Relaxed structures from a DFT study of S on As's site at the As core of the 30° Shockley partial in GaAs (F-43m)

They can include metastable forms and reference structures, such as a clean host or a free molecule. Learned potentials proposed many of the starting structures, and made any amorphous part.

The defect in the dipole's cell (As287Ga288S, charge -1), relaxed in r2SCAN:
576
Lattice="21.4436 -19.6645 0.9696 20.3312 19.6645 -0.8532 0 0 16.0337" pbc="T T T"
As 12.497 9.404 -0.363
Ga 28.73 10.257 -0.281
As 17.188 6.126 -0.186
As 24.154 6.13 -0.152
Ga 19.51 6.939 -0.152
Ga 26.46 6.952 -0.204
As 19.491 9.395 -0.164
As 26.433 9.406 -0.205
Ga 14.83 10.214 -0.235
Ga 21.809 10.213 -0.156
As 14.857 12.675 -0.206
Ga 17.244 3.671 -0.12
Ga 24.218 3.676 -0.099
As 21.82 12.669 -0.119
Ga 17.19 13.487 -0.131
Ga 24.134 13.493 -0.143
As 24.174 15.947 -0.068
As 17.255 15.943 -0.045
Ga 19.587 16.776 -0.017
As 12.767 -0.437 0.145
Ga 15.067 0.403 0.061
Ga 26.861 -2.857 0.235
Ga 12.937 -2.883 0.288
As 31.644 -3.585 0.394
Ga 10.684 -6.129 0.492
Ga 31.625 -6.068 0.493
As 10.649 -3.675 0.527
As 8.389 -6.969 0.609
Ga 6.156 -2.892 0.743
Ga 34.001 -2.807 0.862
As 6.35 -0.436 0.875
Ga 4.056 0.417 0.949
As 41.218 -0.425 1.1
Ga 38.932 0.413 1.162
As 4.246 2.873 1.201
As 34.162 -0.364 1.282
Ga 6.602 3.666 1.267
As 6.648 6.132 1.358
Ga 34.489 3.75 1.507
As 34.527 6.192 1.536
Ga 8.988 6.927 1.55
Ga 11.33 10.252 1.614
As 11.392 2.786 1.686
As 32.189 2.998 1.676
As 13.68 6.114 1.722
Ga 29.908 7.007 1.673
As 29.891 9.447 1.696
Ga 13.714 3.648 1.801
Ga 27.678 3.684 1.849
As 27.622 6.141 1.791
Ga 16.007 6.937 1.804
As 15.999 9.397 1.783
As 22.964 9.393 1.845
Ga 18.325 10.212 1.838
Ga 25.274 10.213 1.81
As 25.271 12.663 1.848
As 18.427 2.855 1.904
As 25.382 2.858 1.908
Ga 20.739 3.67 1.916
As 20.679 6.124 1.859
Ga 22.991 6.94 1.853
As 18.344 12.669 1.875
Ga 20.666 13.491 1.894
As 23.219 -0.419 2.043
As 30.042 -0.407 1.953
Ga 18.559 0.404 2.039
Ga 25.518 0.405 2.006
As 20.72 15.947 1.977
Ga 23.041 16.784 1.961
As 16.263 -0.418 2.07
Ga 11.532 0.346 2.138
As 18.732 -16.788 2.21
Ga 21.047 -15.959 2.177
As 21.043 -3.685 2.186
Ga 16.392 -2.869 2.205
Ga 23.355 -2.87 2.188
As 21.11 -13.503 2.252
Ga 16.499 -12.667 2.313
Ga 23.431 -12.685 2.262
As 16.504 -10.218 2.334
As 23.453 -10.228 2.289
Ga 18.812 -9.404 2.291
Ga 25.778 -9.417 2.331
As 18.79 -6.952 2.272
As 25.77 -6.959 2.305
Ga 14.152 -6.144 2.343
Ga 21.101 -6.138 2.255
As 14.099 -3.696 2.292
As 28.053 -3.679 2.282
Ga 30.373 -2.82 2.319
Ga 11.87 -9.41 2.447
Ga 28.095 -6.135 2.376
Ga 32.169 0.657 2.377
As 30.451 -10.259 2.479
As 11.85 -6.964 2.467
As 32.795 -6.935 2.534
Ga 7.243 -6.178 2.642
Ga 9.531 -2.852 2.603
As 7.26 -3.741 2.717
Ga 35.136 -6.15 2.756
As 35.192 -3.692 2.844
Ga 37.548 -2.89 2.938
As 2.874 -0.415 2.944
Ga 7.494 0.403 2.917
Ga 0.579 0.417 3.012
As 37.788 -0.436 3.148
Ga 35.506 0.367 3.247
As 9.63 -0.55 3.307
As 7.756 2.847 3.287
As 35.617 2.857 3.461
Ga 10.136 3.584 3.603
As 10.157 6.073 3.591
Ga 33.377 7.003 3.555
As 12.494 9.404 3.647
Ga 31.083 3.852 3.69
As 31.049 6.267 3.68
Ga 12.485 6.927 3.697
Ga 28.735 10.225 3.727
As 14.932 2.836 3.838
As 28.841 2.865 3.841
As 17.19 6.125 3.823
Ga 26.462 6.949 3.802
As 19.489 9.393 3.844
As 26.431 9.398 3.802
Ga 14.826 10.219 3.775
As 14.848 12.682 3.805
As 21.914 2.853 3.929
Ga 17.244 3.67 3.889
Ga 24.216 3.67 3.907
As 24.157 6.124 3.854
Ga 19.51 6.939 3.856
Ga 21.806 10.211 3.852
As 21.814 12.666 3.889
Ga 17.181 13.489 3.881
Ga 24.127 13.49 3.866
As 24.166 15.945 3.945
As 19.754 -0.417 4.046
Ga 22.05 0.401 4.033
Ga 28.913 0.383 3.978
As 17.237 15.946 3.975
Ga 19.568 16.779 3.995
As 12.85 -0.44 4.147
As 26.628 -0.421 4.054
Ga 15.126 0.386 4.087
As 22.192 -16.785 4.172
Ga 17.579 -15.963 4.232
Ga 24.524 -15.96 4.182
As 17.573 -3.689 4.207
As 24.532 -3.692 4.217
Ga 19.873 -2.868 4.178
As 17.641 -13.505 4.299
As 24.59 -13.502 4.265
Ga 19.952 -12.684 4.264
Ga 26.925 -12.696 4.326
As 19.968 -10.227 4.291
As 26.954 -10.23 4.348
Ga 15.347 -9.407 4.348
Ga 22.284 -9.411 4.289
As 15.325 -6.961 4.333
As 22.268 -6.957 4.269
Ga 17.628 -6.139 4.275
Ga 24.588 -6.146 4.293
Ga 12.948 -2.887 4.311
Ga 26.849 -2.865 4.251
As 13.043 -10.225 4.426
As 29.299 -6.934 4.407
As 31.659 -3.583 4.399
Ga 29.287 -9.409 4.457
Ga 10.713 -6.206 4.52
Ga 31.63 -6.067 4.499
As 10.685 -3.78 4.54
As 8.399 -7.001 4.617
Ga 6.142 -2.879 4.744
Ga 34.04 -2.844 4.854
As 6.26 -0.413 4.884
Ga 32.253 0.653 4.86
Ga 3.994 0.424 4.987
As 41.17 -0.42 5.116
Ga 38.877 0.414 5.196
As 4.227 2.881 5.217
As 34.375 -0.429 5.277
Ga 6.581 3.689 5.277
As 6.638 6.148 5.377
Ga 34.509 3.756 5.483
As 34.533 6.197 5.54
As 32.226 2.978 5.639
Ga 8.984 6.929 5.555
Ga 11.327 10.255 5.623
As 11.376 2.766 5.683
As 13.674 6.101 5.726
Ga 29.902 7.005 5.714
As 29.893 9.438 5.72
Ga 13.71 3.631 5.799
Ga 27.669 3.683 5.828
As 27.616 6.138 5.8
Ga 16.003 6.93 5.809
As 15.995 9.39 5.789
Ga 18.322 10.205 5.845
Ga 25.271 10.201 5.817
As 30.24 -0.349 5.948
As 18.44 2.855 5.909
As 25.373 2.855 5.918
Ga 20.747 3.671 5.924
As 20.682 6.124 5.866
Ga 22.993 6.936 5.858
As 22.961 9.388 5.852
As 25.261 12.649 5.853
As 18.34 12.662 5.88
Ga 20.659 13.485 5.9
Ga 18.617 0.406 6.047
Ga 25.48 0.402 6.042
As 20.706 15.94 5.981
Ga 23.019 16.779 5.963
As 16.343 -0.427 6.072
As 23.191 -0.423 6.066
Ga 11.618 0.335 6.147
As 18.717 -16.786 6.222
Ga 21.035 -15.957 6.187
As 21.04 -3.687 6.197
Ga 16.422 -2.878 6.212
Ga 23.35 -2.873 6.2
As 21.104 -13.501 6.261
Ga 16.504 -12.665 6.318
Ga 23.426 -12.68 6.27
As 16.505 -10.217 6.344
As 23.452 -10.223 6.297
Ga 18.813 -9.404 6.3
Ga 25.78 -9.41 6.341
As 18.789 -6.953 6.283
As 25.777 -6.95 6.313
Ga 21.1 -6.139 6.266
As 14.137 -3.721 6.287
As 28.075 -3.658 6.288
Ga 30.401 -2.783 6.318
Ga 14.173 -6.168 6.351
Ga 28.105 -6.121 6.383
As 30.45 -10.258 6.489
Ga 11.89 -9.471 6.458
As 11.892 -7.046 6.468
As 32.79 -6.932 6.545
Ga 7.234 -6.205 6.636
Ga 9.547 -3.03 6.599
As 7.233 -3.768 6.715
Ga 35.131 -6.147 6.776
As 35.175 -3.688 6.879
Ga 7.333 0.413 6.942
Ga 37.526 -2.876 6.958
As 2.812 -0.419 6.954
Ga 0.543 0.423 7.015
As 9.516 -0.629 7.193
As 37.708 -0.415 7.198
Ga 35.412 0.448 7.333
As 7.753 2.838 7.287
As 35.597 2.907 7.483
Ga 10.149 3.581 7.609
As 10.154 6.069 7.595
Ga 33.378 6.979 7.574
Ga 31.084 3.728 7.678
As 31.07 6.179 7.682
Ga 12.486 6.925 7.699
As 12.493 9.402 7.653
Ga 28.726 10.228 7.734
As 14.945 2.843 7.838
As 28.811 2.885 7.841
As 17.194 6.128 7.828
Ga 26.458 6.939 7.813
As 26.429 9.39 7.81
Ga 14.827 10.212 7.781
As 14.853 12.673 7.811
Ga 28.996 0.44 7.913
As 21.915 2.852 7.942
Ga 17.256 3.675 7.891
Ga 24.218 3.672 7.918
As 24.152 6.124 7.865
Ga 19.513 6.94 7.863
As 19.488 9.394 7.853
Ga 21.805 10.208 7.86
As 21.807 12.662 7.897
Ga 17.184 13.486 7.886
Ga 24.119 13.481 7.869
As 24.142 15.934 7.945
As 26.694 -0.409 8.033
As 17.244 15.941 7.974
Ga 19.572 16.776 8.003
As 12.954 -0.462 8.096
As 19.749 -0.418 8.081
Ga 15.201 0.4 8.054
Ga 22.04 0.4 8.062
As 22.181 -16.781 8.18
Ga 17.578 -15.957 8.248
Ga 24.51 -15.949 8.191
As 17.577 -3.693 8.226
As 24.539 -3.685 8.225
Ga 19.876 -2.87 8.193
As 17.638 -13.499 8.312
As 24.583 -13.494 8.275
Ga 19.95 -12.681 8.276
Ga 26.919 -12.69 8.342
As 19.968 -10.225 8.302
Ga 22.285 -9.409 8.299
As 22.271 -6.953 8.278
Ga 17.629 -6.144 8.291
Ga 24.592 -6.141 8.301
Ga 12.99 -2.917 8.293
Ga 26.858 -2.857 8.252
As 26.951 -10.226 8.361
Ga 15.345 -9.419 8.363
As 15.327 -6.97 8.353
As 29.295 -6.935 8.417
As 31.644 -3.583 8.411
As 13.042 -10.245 8.458
Ga 29.285 -9.409 8.466
Ga 10.737 -6.305 8.491
Ga 31.624 -6.066 8.511
As 10.76 -3.9 8.491
As 8.396 -7.004 8.616
Ga 6.11 -2.899 8.738
Ga 34.001 -2.805 8.879
As 6.141 -0.428 8.892
Ga 3.902 0.44 8.991
As 41.191 -0.425 9.131
Ga 38.913 0.414 9.187
As 4.218 2.884 9.222
As 34.167 -0.363 9.299
Ga 6.586 3.674 9.284
As 6.638 6.136 9.386
Ga 34.49 3.749 9.531
As 34.527 6.191 9.567
Ga 8.984 6.921 9.563
Ga 11.328 10.251 9.63
As 11.427 2.8 9.681
As 32.189 2.998 9.695
As 13.688 6.125 9.731
Ga 29.908 6.999 9.692
As 29.893 9.437 9.715
As 9.573 -0.63 9.755
Ga 13.741 3.665 9.801
As 27.621 6.137 9.81
Ga 16.015 6.942 9.817
As 16.001 9.4 9.799
Ga 25.273 10.206 9.822
As 18.433 2.856 9.92
As 25.381 2.857 9.927
Ga 20.744 3.671 9.933
Ga 27.678 3.681 9.868
As 20.68 6.124 9.876
Ga 22.992 6.939 9.869
As 22.963 9.391 9.86
Ga 18.326 10.212 9.855
As 18.34 12.669 9.892
As 25.268 12.656 9.854
Ga 20.661 13.488 9.912
As 30.043 -0.406 9.971
Ga 11.764 0.378 10.036
Ga 25.518 0.404 10.029
As 20.707 15.943 9.995
Ga 23.023 16.777 9.974
As 16.297 -0.421 10.104
As 23.218 -0.419 10.071
Ga 18.585 0.406 10.073
As 18.723 -16.787 10.23
Ga 21.035 -15.955 10.199
As 21.045 -3.685 10.211
Ga 16.419 -2.873 10.225
Ga 23.356 -2.871 10.21
As 21.104 -13.5 10.272
Ga 16.499 -12.668 10.335
Ga 23.424 -12.681 10.283
As 23.449 -10.225 10.309
Ga 18.813 -9.405 10.313
As 18.792 -6.953 10.297
As 25.768 -6.957 10.324
Ga 21.103 -6.138 10.277
As 14.132 -3.714 10.304
As 28.052 -3.678 10.3
Ga 30.372 -2.82 10.337
As 16.504 -10.219 10.36
Ga 25.776 -9.414 10.354
Ga 14.166 -6.164 10.363
Ga 28.094 -6.134 10.394
Ga 9.566 -3.006 10.418
Ga 32.171 0.657 10.395
As 30.45 -10.263 10.496
Ga 11.884 -9.451 10.484
As 11.877 -7.017 10.505
As 32.793 -6.936 10.551
Ga 7.241 -6.193 10.636
As 7.256 -3.751 10.692
Ga 35.135 -6.151 10.774
Ga 7.5 0.389 10.785
As 35.189 -3.693 10.863
Ga 37.546 -2.891 10.96
As 2.815 -0.422 10.992
Ga 0.537 0.421 11.054
As 37.785 -0.438 11.177
Ga 35.505 0.365 11.272
As 7.801 2.812 11.275
As 35.616 2.854 11.484
Ga 10.171 3.578 11.609
As 10.164 6.067 11.601
Ga 33.376 7.007 11.591
Ga 31.084 3.854 11.71
As 31.05 6.269 11.702
Ga 12.492 6.926 11.709
As 12.495 9.403 11.662
Ga 28.738 10.233 11.739
As 14.931 2.85 11.85
As 17.191 6.126 11.838
Ga 26.464 6.953 11.819
As 26.434 9.404 11.817
Ga 14.827 10.218 11.792
As 14.849 12.682 11.823
As 21.913 2.854 11.949
As 28.841 2.866 11.86
Ga 17.251 3.672 11.904
Ga 24.216 3.673 11.925
As 24.158 6.127 11.872
Ga 19.512 6.94 11.873
As 19.492 9.395 11.861
Ga 21.81 10.213 11.869
As 21.82 12.668 11.903
Ga 17.183 13.489 11.901
Ga 24.134 13.491 11.875
As 24.177 15.946 11.945
Ga 28.915 0.384 11.997
As 17.239 15.945 11.995
Ga 19.57 16.776 12.018
As 12.798 -0.445 12.125
As 19.747 -0.415 12.089
As 26.63 -0.42 12.074
Ga 15.094 0.403 12.073
Ga 22.046 0.403 12.063
As 22.183 -16.782 12.192
Ga 24.516 -15.954 12.204
As 17.571 -3.685 12.24
As 24.533 -3.691 12.237
Ga 19.873 -2.867 12.204
Ga 17.577 -15.964 12.254
As 17.64 -13.505 12.321
As 24.585 -13.498 12.287
Ga 19.951 -12.684 12.286
As 19.968 -10.228 12.313
Ga 22.284 -9.411 12.31
As 22.269 -6.957 12.29
Ga 17.627 -6.137 12.301
Ga 24.588 -6.144 12.313
Ga 12.96 -2.895 12.291
Ga 26.85 -2.865 12.27
Ga 26.923 -12.699 12.354
As 26.954 -10.232 12.37
Ga 15.346 -9.404 12.375
As 15.323 -6.956 12.366
As 29.299 -6.936 12.424
As 31.658 -3.585 12.416
As 13.042 -10.218 12.477
Ga 29.287 -9.412 12.474
Ga 10.696 -6.166 12.494
Ga 31.629 -6.069 12.517
As 10.673 -3.71 12.474
As 8.395 -6.987 12.622
Ga 6.157 -2.886 12.733
As 6.359 -0.425 12.838
Ga 34.038 -2.846 12.873
Ga 32.253 0.652 12.879
Ga 4.059 0.416 12.958
As 41.166 -0.424 13.162
Ga 38.875 0.413 13.23
As 4.25 2.872 13.222
As 34.373 -0.432 13.299
Ga 6.615 3.647 13.285
As 6.653 6.117 13.388
Ga 34.509 3.755 13.505
As 34.535 6.195 13.565
Ga 8.991 6.921 13.569
Ga 11.329 10.251 13.64
As 11.382 2.779 13.708
As 32.227 2.978 13.658
As 13.675 6.107 13.743
Ga 29.904 7.02 13.732
As 29.889 9.458 13.739
Ga 13.718 3.64 13.819
Ga 27.67 3.69 13.846
As 27.618 6.147 13.818
Ga 16.006 6.931 13.826
As 15.998 9.392 13.806
Ga 25.279 10.217 13.834
As 18.43 2.857 13.93
As 25.375 2.86 13.935
Ga 20.743 3.671 13.943
As 20.682 6.125 13.885
Ga 22.995 6.942 13.876
As 22.968 9.397 13.869
Ga 18.326 10.207 13.862
As 18.348 12.665 13.898
As 25.276 12.671 13.867
Ga 20.67 13.489 13.918
As 30.242 -0.35 13.966
As 20.73 15.944 13.997
Ga 23.052 16.781 13.977
As 16.252 -0.413 14.103
As 23.194 -0.421 14.088
Ga 11.638 0.359 14.131
Ga 18.557 0.406 14.071
Ga 25.483 0.405 14.062
As 18.719 -16.788 14.242
Ga 21.036 -15.959 14.21
As 21.04 -3.686 14.22
Ga 16.394 -2.865 14.231
Ga 23.35 -2.872 14.22
S 9.521 -0.616 14.224
As 21.105 -13.502 14.282
Ga 16.505 -12.663 14.339
Ga 23.426 -12.681 14.293
As 23.454 -10.224 14.317
Ga 18.813 -9.403 14.321
As 18.79 -6.952 14.305
As 25.778 -6.95 14.331
Ga 21.1 -6.138 14.286
As 14.099 -3.691 14.312
As 28.076 -3.66 14.305
Ga 30.401 -2.784 14.336
As 16.505 -10.215 14.367
Ga 25.781 -9.41 14.36
Ga 14.151 -6.141 14.37
Ga 28.106 -6.122 14.4
As 30.452 -10.264 14.503
Ga 11.867 -9.398 14.485
As 11.843 -6.946 14.5
Ga 9.547 -2.929 14.528
As 32.791 -6.935 14.562
Ga 7.251 -6.174 14.65
As 7.253 -3.724 14.718
Ga 35.131 -6.149 14.794
As 35.176 -3.689 14.897
Ga 7.5 0.385 14.905
Ga 37.528 -2.879 14.978
As 2.9 -0.42 14.959
Ga 0.605 0.417 15.031
As 37.704 -0.418 15.223
As 7.81 2.815 15.303
Ga 35.41 0.445 15.354
As 35.6 2.903 15.5
As 10.161 6.078 15.613
Ga 33.372 6.999 15.586
Ga 10.176 3.596 15.651
Ga 31.084 3.734 15.694
As 31.069 6.187 15.697
Ga 12.491 6.927 15.722
Ga 28.998 0.443 15.929
As 14.923 2.849 15.865
As 28.812 2.888 15.857
As 26.699 -0.408 16.048
As 21.913 2.854 15.959
As 19.729 -0.416 16.087
Ga 22.027 0.402 16.072
As 22.201 -16.785 16.193
Ga 24.533 -15.963 16.205
As 17.559 -3.685 16.24
As 24.542 -3.685 16.241
Ga 19.862 -2.868 16.208
Ga 17.58 -15.958 16.267
As 17.64 -13.501 16.329
As 24.594 -13.505 16.289
Ga 19.952 -12.682 16.294
As 19.971 -10.226 16.319
Ga 22.287 -9.409 16.317
As 22.274 -6.954 16.295
Ga 17.619 -6.137 16.304
Ga 24.594 -6.14 16.318
Ga 26.929 -12.7 16.351
As 26.955 -10.234 16.373
Ga 15.339 -9.405 16.378
As 15.313 -6.955 16.366
As 29.296 -6.937 16.433
As 13.031 -10.217 16.464
Ga 29.287 -9.413 16.48
